Relaxed structures: R3m GeTe(11-20) on Pm-3m BaZrO3(110)

1 cell of GeTe(11-20) on 1 of BaZrO3(110), with [1-10-1] along [001]; the film is strained by +0.4% and −4.4% in the plane and +1.4% along its normal. The learned potential PET-MAD placed the film on the substrate, for up to three pairs of terminations. DFT then relaxed up to 6 Å on each side of the interface, with the rest of the substrate held and the rest of the film rigid, and the same atoms of each slab alone.

The interface (7 Ba, 11 Ge, 21 O, 11 Te and 7 Zr atoms), relaxed in r2SCAN+rVV10:
57
Lattice="4.1947 0 0 0 5.9322 0 0 0 56" pbc="T T F"
O 2.1 4.788 6.57
O 0.003 2.798 7.512
Ba 0.002 0.053 7.564
Zr 2.099 3.191 7.637
O 2.098 1.334 8.958
O 2.096 4.259 9.284
Zr 2.097 0.036 10.568
Ba 0.001 2.973 10.614
O 0.001 5.914 10.567
O 2.097 1.483 12.066
O 2.097 4.449 12.066
Ba 0 0 13.549
O 0 2.966 13.549
Zr 2.097 2.966 13.549
O 2.097 1.483 15.032
O 2.097 4.449 15.032
O 0 0 16.515
Zr 2.097 0 16.515
Ba 0 2.966 16.515
O 2.097 1.483 17.998
O 2.097 4.449 17.998
Ba 0 0 19.481
O 0 2.966 19.481
Zr 2.097 2.966 19.481
O 2.097 1.483 20.965
O 2.097 4.449 20.965
O 0 0.01 22.441
Ba 4.191 2.979 22.417
Zr 2.097 0.005 22.452
O 2.078 4.3 23.782
O 2.113 1.316 24.083
O 4.193 2.902 25.241
Zr 2.103 3.031 25.337
Ba 0.003 0.044 25.477
O 2.208 4.677 26.559
Te 1.697 1.714 28.173
Ge 1.664 4.527 28.364
Ge 3.813 1.612 30.352
Te 3.603 4.7 30.444
Te 1.588 1.722 32.462
Ge 1.748 4.562 32.523
Ge 3.906 1.613 34.617
Te 3.657 4.677 34.618
Te 1.56 1.711 36.736
Ge 1.809 4.579 36.734
Ge 3.906 1.613 38.851
Te 3.657 4.677 38.853
Te 1.56 1.711 40.97
Ge 1.809 4.579 40.968
Ge 3.906 1.613 43.085
Te 3.657 4.677 43.087
Ge 1.691 4.454 45.062
Te 1.582 1.73 45.159
Te 3.621 4.718 47.331
Ge 3.722 1.631 47.56
Ge 1.553 4.477 49.179
Te 1.556 1.775 49.462

The strained slab of R3m GeTe(11-20) alone (11 Ge and 11 Te atoms), relaxed in r2SCAN+rVV10:
22
Lattice="4.1947 0 0 0 5.9322 0 0 0 34.56" pbc="T T F"
Te 1.525 1.794 6.683
Ge 1.518 4.465 6.947
Ge 3.7 1.648 8.594
Te 3.591 4.731 8.794
Te 1.554 1.748 10.934
Ge 1.672 4.461 11.07
Ge 3.899 1.632 13.04
Te 3.65 4.695 13.042
Te 1.553 1.729 15.159
Ge 1.802 4.598 15.157
Ge 3.899 1.632 17.274
Te 3.65 4.695 17.276
Te 1.553 1.729 19.393
Ge 1.802 4.598 19.392
Ge 3.899 1.632 21.509
Te 3.65 4.695 21.511
Ge 1.684 4.473 23.485
Te 1.575 1.749 23.582
Te 3.614 4.737 25.754
Ge 3.715 1.65 25.983
Ge 1.546 4.496 27.602
Te 1.549 1.794 27.885
